Relaxed point defects in Ni5Fe4 (I4/mmm)

Each is one defect in a periodic cell, named by the atoms that it adds and removes. Nearby atoms may have rearranged, and its site needn't be the most stable one. Unless it was free, the lattice is the bulk crystal's, which may come from another functional.

One Fe vacancy (Fe47Ni60, net moment 175 μB), relaxed in r2SCAN:
107
Lattice="5.0156 -7.5235 0 5.0156 7.5235 0 3.7617 1.2539 15.8626" pbc="T T T"
Fe 3.762 -3.762 1.769
Fe 6.269 -3.762 1.767
Fe 3.762 -1.254 1.768
Fe 6.269 -1.254 1.767
Fe 8.778 -1.255 1.768
Fe 1.254 1.256 1.77
Fe 3.762 1.254 1.77
Fe 6.269 1.255 1.767
Fe 8.777 1.255 1.77
Fe 3.761 3.761 1.769
Fe 6.269 3.76 1.77
Fe 6.27 6.269 1.768
Ni 5.016 -5.013 3.545
Ni 5.016 -2.508 3.544
Ni 7.523 -2.509 3.543
Ni 2.509 0 3.543
Ni 5.016 0 3.544
Ni 7.522 0 3.543
Ni 10.031 0 3.542
Ni 2.508 2.509 3.544
Ni 5.016 2.508 3.544
Ni 7.523 2.508 3.544
Ni 5.016 5.013 3.545
Ni 7.524 5.015 3.543
Fe 6.271 -6.267 5.309
Fe 6.271 -3.757 5.318
Fe 3.763 -1.255 5.316
Fe 6.268 -1.255 5.316
Fe 8.776 -1.257 5.309
Fe 3.763 1.255 5.316
Fe 6.268 1.255 5.316
Fe 8.776 1.257 5.309
Fe 3.761 3.757 5.317
Fe 6.271 3.757 5.317
Fe 8.776 3.766 5.317
Fe 6.271 6.267 5.309
Ni 7.52 -5.02 7.093
Ni 5.015 -2.501 7.095
Ni 7.527 -2.503 7.092
Ni 2.51 0 7.075
Ni 5.016 0 7.093
Ni 7.521 0 7.075
Ni 10.031 0 7.078
Ni 5.016 2.501 7.095
Ni 7.527 2.503 7.093
Ni 10.031 2.514 7.074
Ni 5.016 5.01 7.074
Ni 7.52 5.02 7.093
Ni 6.261 -3.771 8.81
Ni 8.786 -3.752 8.811
Ni 3.749 -1.244 8.818
Ni 6.282 -1.244 8.818
Ni 8.793 -1.241 8.787
Ni 3.749 1.244 8.818
Ni 6.282 1.244 8.818
Ni 8.793 1.241 8.786
Ni 11.269 1.241 8.786
Ni 6.261 3.771 8.811
Ni 8.786 3.752 8.81
Ni 6.254 6.282 8.786
Fe 5.016 0 10.548
Fe 7.517 -5.013 10.555
Fe 5.016 -2.511 10.551
Fe 7.53 -2.51 10.555
Fe 10.031 -2.369 10.556
Fe 7.685 0 10.555
Fe 10.031 2.369 10.556
Fe 5.016 2.511 10.551
Fe 7.53 2.51 10.555
Fe 7.517 5.013 10.555
Fe 7.362 7.524 10.554
Ni 6.261 -3.771 12.296
Ni 8.786 -3.752 12.296
Ni 6.279 -1.245 12.289
Ni 8.787 -1.245 12.333
Ni 11.275 -1.245 12.333
Ni 3.752 1.245 12.288
Ni 6.279 1.245 12.289
Ni 8.787 1.245 12.334
Ni 11.275 1.245 12.333
Ni 6.261 3.771 12.296
Ni 8.786 3.753 12.296
Ni 8.767 6.279 12.288
Fe 7.526 -5.015 14.07
Fe 7.521 -2.508 14.069
Fe 10.031 -2.521 14.097
Fe 5.015 0 14.076
Fe 7.51 0 14.097
Fe 10.031 0 14.096
Fe 12.553 0 14.097
Fe 5.016 2.5 14.071
Fe 7.521 2.508 14.07
Fe 10.031 2.521 14.098
Fe 7.526 5.016 14.069
Fe 10.031 5.024 14.071
Ni 8.776 -3.765 15.854
Ni 6.268 -1.255 15.856
Ni 8.775 -1.256 15.856
Ni 11.287 -1.256 15.856
Ni 3.764 1.255 15.857
Ni 6.268 1.255 15.857
Ni 8.775 1.256 15.856
Ni 11.287 1.256 15.856
Ni 6.271 3.759 15.854
Ni 8.776 3.765 15.854
Ni 11.287 3.764 15.854
Ni 8.779 6.268 15.856
